Relaxed surfaces of Sn2HgCu5Se4Te4 (P2)

Miller indices refer to the conventional cell with roughly a = 5.9 Å, b = 5.9 Å, c = 11.9 Å, beta = 90.1°. A slab's termination, or an adsorbate's site, needn't be the most stable one. Unless it was free, the lattice is the bulk crystal's, which may come from another functional.

A (001) slab (5 Cu, 1 Hg, 4 Se, 2 Sn and 4 Te atoms), relaxed in r2SCAN with the first 6 atoms held:
16
Lattice="5.9284 0 0 0 5.9244 0 0 0 26.173" pbc="T T F"
Se 4.531 1.467 11.512
Te 1.401 4.597 11.564
Cu 2.958 0.245 12.868
Cu 5.917 2.893 12.87
Se 1.465 1.566 14.233
Te 4.456 4.557 14.19
Te 1.372 1.496 8.335
Se 4.799 4.291 8.536
Cu 3.244 5.903 8.499
Cu 5.792 0.066 9.942
Sn 3.069 2.997 9.944
Sn 0.113 0.116 15.938
Hg 2.952 3.007 16.007
Se 1.677 4.838 17.594
Cu 0.174 3.187 17.733
Te 4.444 1.44 17.817

A (001) slab (5 Cu, 1 Hg, 4 Se, 2 Sn and 4 Te atoms), relaxed in r2SCAN with the first 6 atoms held:
16
Lattice="5.9284 0 0 0 5.9244 0 0 0 24.8546" pbc="T T F"
Se 4.531 1.467 11.514
Te 1.401 4.597 11.565
Cu 2.958 0.245 12.87
Cu 5.917 2.893 12.872
Se 1.465 1.566 14.235
Te 4.456 4.557 14.192
Cu 0.108 3.264 7.564
Cu 2.992 5.761 7.557
Te 1.362 1.389 8.284
Se 4.607 4.628 8.553
Sn 3.058 2.987 10.005
Cu 5.882 0.137 10.086
Sn 0.121 0.107 15.952
Hg 2.95 3.044 16.112
Se 1.466 4.643 17.538
Te 4.559 1.537 17.729

A (11-2) slab (15 Cu, 3 Hg, 12 Se, 6 Sn and 12 Te atoms), relaxed in r2SCAN with the first 16 atoms held:
48
Lattice="8.3812 0 0 0.0808 14.5077 0 0 0 22.3159" pbc="T T F"
Cu 2.216 6.049 10.576
Hg 8.33 2.368 10.686
Cu 8.337 9.603 10.659
Cu 2.271 13.121 10.694
Sn 4.283 2.45 10.804
Cu 6.187 6.18 10.76
Sn 4.318 9.701 10.799
Cu 6.236 13.248 10.872
Se 4.198 4.992 11.442
Te 8.387 5.05 11.45
Te 8.439 12.058 11.451
Te 2.01 8.382 11.634
Se 6.436 8.424 11.604
Te 2.11 0.956 11.74
Se 6.261 0.992 11.716
Se 4.248 12.15 11.673
Sn 0.253 14.437 6.697
Sn 0.192 7.25 6.786
Cu 6.521 3.55 7.84
Hg 4.222 14.307 7.816
Te 4.22 2.565 7.931
Cu 1.975 3.698 7.884
Se 0.099 2.328 7.957
Cu 4.135 7.107 8.001
Te 4.278 9.613 7.971
Cu 6.576 10.628 7.991
Cu 2.053 10.794 8.015
Se 2.114 5.986 8.189
Te 6.365 6.005 8.176
Se 0.169 9.465 8.292
Se 2.001 13.094 8.291
Te 6.597 13.102 8.272
Cu 6.348 8.455 14.032
Cu 6.264 1.074 14.149
Cu 4.102 12.064 14.107
Cu 1.89 8.624 14.192
Sn 8.421 12.124 14.243
Cu 1.876 1.228 14.298
Hg 4.129 4.89 14.292
Sn 8.381 4.911 14.261
Te 4.106 7.581 14.838
Te 4.146 14.486 14.793
Se 8.322 7.437 14.941
Se 8.274 0.085 15.01
Se 2.155 10.89 14.989
Se 1.974 3.503 15.114
Te 6.122 10.819 15.132
Te 6.265 3.407 15.286

A (112) slab (15 Cu, 3 Hg, 12 Se, 6 Sn and 12 Te atoms), relaxed in r2SCAN with the first 16 atoms held:
48
Lattice="8.3812 0 0 0.0697 14.5945 0 0 0 22.2853" pbc="T T F"
Te 6.379 3.446 10.555
Se 2.149 3.48 10.581
Te 0.058 0.144 10.666
Se 2.318 10.943 10.711
Te 6.273 10.9 10.682
Se 4.273 7.512 10.84
Se 4.317 14.56 10.828
Te 0.081 7.524 10.897
Cu 2.271 1.214 11.412
Hg 4.217 4.913 11.531
Cu 2.291 8.684 11.545
Cu 4.219 12.23 11.503
Cu 6.236 1.089 11.592
Sn 0.17 4.83 11.647
Sn 0.199 12.131 11.643
Cu 6.263 8.555 11.73
Te 2.191 5.918 7.096
Te 4.218 2.598 7.268
Se 6.322 6.005 7.259
Te 4.258 9.981 7.32
Te 2.044 13.342 7.255
Se 6.481 13.421 7.394
Se 8.389 2.417 7.538
Se 0.051 10.091 7.55
Cu 6.458 3.7 7.991
Hg 0.069 7.521 7.959
Cu 8.339 0.145 8.089
Cu 6.424 11.133 8.13
Cu 1.972 3.55 8.153
Sn 4.332 7.327 8.201
Sn 4.348 14.578 8.216
Cu 2.09 10.966 8.303
Se 6.216 1.046 14
Te 2.374 1.054 14.009
Te 2.203 8.515 14.115
Se 6.42 8.516 14.108
Te 4.41 12.045 14.065
Se 0.083 5.013 14.313
Cu 8.402 9.742 14.292
Se 0.143 12.1 14.267
Cu 2.214 13.187 14.32
Cu 6.53 13.349 14.285
Hg 0.029 2.356 14.419
Te 4.349 4.857 14.414
Cu 6.447 6.217 14.399
Cu 2.168 6.05 14.45
Sn 4.445 9.602 15.563
Sn 4.436 2.23 15.667

A (10-1) slab (20 Cu, 4 Hg, 16 Se, 8 Sn and 16 Te atoms), relaxed in r2SCAN:
64
Lattice="11.8567 0 0 0 13.2414 0 0 0 24.9239" pbc="T T F"
Te 1.427 9.977 7.497
Te 4.738 3.53 7.582
Te 10.059 3.272 7.677
Te 7.453 9.985 7.703
Hg 2.976 1.65 8.138
Se 7.511 0.404 9.018
Se 10.491 7.147 9.03
Se 4.314 7.191 8.997
Cu 3.313 5.018 9.069
Cu 9.252 5.176 9.071
Cu 0.17 11.383 9.061
Se 1.153 0.355 9.244
Cu 6.29 11.638 9.228
Cu 6.295 8.457 9.301
Sn 11.662 2.644 9.749
Sn 2.864 9.265 9.678
Sn 6.263 2.523 9.788
Sn 9.101 9.168 9.773
Se 1.337 4.747 10.31
Se 7.34 4.849 10.425
Se 4.352 11.29 10.514
Se 10.373 11.276 10.681
Cu 5.751 6.627 10.902
Cu 2.835 13.126 10.948
Cu 11.761 6.63 10.954
Cu 8.723 13.052 10.964
Te 4.472 1.669 11.807
Te 1.326 8.533 11.916
Te 7.298 8.505 11.859
Te 10.237 1.653 11.955
Cu 5.747 10.534 12.346
Hg 2.821 3.853 12.36
Hg 8.75 3.956 12.564
Cu 11.676 10.517 12.578
Te 4.309 6.156 12.969
Te 7.255 12.517 13.008
Te 10.401 6.14 13.117
Te 1.369 12.545 13.064
Cu 5.833 1.179 13.97
Cu 11.68 1.182 14.022
Cu 8.764 7.924 13.976
Cu 2.795 7.999 13.96
Se 4.445 9.774 14.243
Se 10.28 9.76 14.41
Se 1.411 2.96 14.499
Se 7.265 3.062 14.614
Sn 0.334 5.286 15.136
Sn 5.734 5.165 15.175
Sn 8.792 11.785 15.246
Sn 3.173 11.883 15.151
Cu 0.366 12.593 15.623
Se 7.082 7.454 15.68
Cu 0.361 9.413 15.696
Se 10.242 0.618 15.927
Se 4.562 0.662 15.894
Cu 3.323 2.633 15.853
Cu 9.241 2.791 15.855
Se 1.583 7.405 15.906
Cu 6.099 9.667 15.862
Hg 8.905 6.159 16.786
Te 4.131 4.537 17.247
Te 1.525 11.066 17.221
Te 10.666 4.279 17.342
Te 7.356 11.074 17.427
